Relaxed structures: P6/mmm YSi2(10-10) on P4/nmm BaZrN2(001)

1 cell of YSi2(10-10) on 1 of BaZrN2(001), with [1-210] along [100]; the film is strained by +4.7% and +2.4% in the plane and −3.1% along its normal. The learned potential PET-MAD placed the film on the substrate, for up to three pairs of terminations. DFT then relaxed up to 6 Å on each side of the interface, with the rest of the substrate held and the rest of the film rigid, and the same atoms of each slab alone.

The interface (6 Ba, 12 N, 8 Si, 4 Y and 6 Zr atoms), relaxed in r2SCAN+rVV10:
36
Lattice="4.1627 0 0 0 4.1627 0 0 0 50.4" pbc="T T F"
Ba 0.007 2.078 6.527
N 2.077 4.157 6.875
Zr 2.082 4.161 8.851
N 2.081 2.079 9.588
N 0.002 4.159 9.585
Zr 0 2.081 10.309
N 0 2.081 12.298
Ba 2.081 0 12.481
Ba 0 2.081 15.026
N 2.081 0 15.208
Zr 2.081 0 17.2
N 0 0 17.934
N 2.081 2.081 17.934
Zr 0 2.081 18.668
N 0 2.081 20.66
Ba 2.081 0 20.842
Ba 0 2.081 23.387
N 2.081 0 23.57
Zr 2.082 4.158 25.554
N 2.082 2.079 26.289
N 0.001 4.161 26.285
Zr 0.001 2.071 27.017
N 0.002 2.078 29.027
Ba 2.084 4.104 29.242
Si 0.004 2.037 30.83
Y 2.088 0.959 32.677
Si 0.007 3.051 33.485
Si 2.088 2.908 34.822
Y 0.005 0.89 36.001
Si 2.089 2.998 37.104
Si 0.006 2.987 38.191
Y 2.081 0.912 39.311
Si 0.003 2.992 40.494
Si 2.088 2.998 41.63
Y 0 0.911 42.832
Si 2.077 2.989 43.899

The strained slab of P6/mmm YSi2(10-10) alone (8 Si and 4 Y atoms), relaxed in r2SCAN+rVV10:
12
Lattice="4.1627 0 0 0 4.1627 0 0 0 25.6" pbc="T T F"
Si 0.01 2.958 6.621
Y 2.092 0.876 7.7
Si 0.011 2.958 8.871
Si 2.092 2.957 9.974
Y 0.01 0.877 11.162
Si 2.096 2.964 12.261
Si 0.013 2.953 13.348
Y 2.088 0.878 14.468
Si 0.009 2.958 15.651
Si 2.094 2.964 16.788
Y 0.007 0.877 17.99
Si 2.083 2.955 19.056
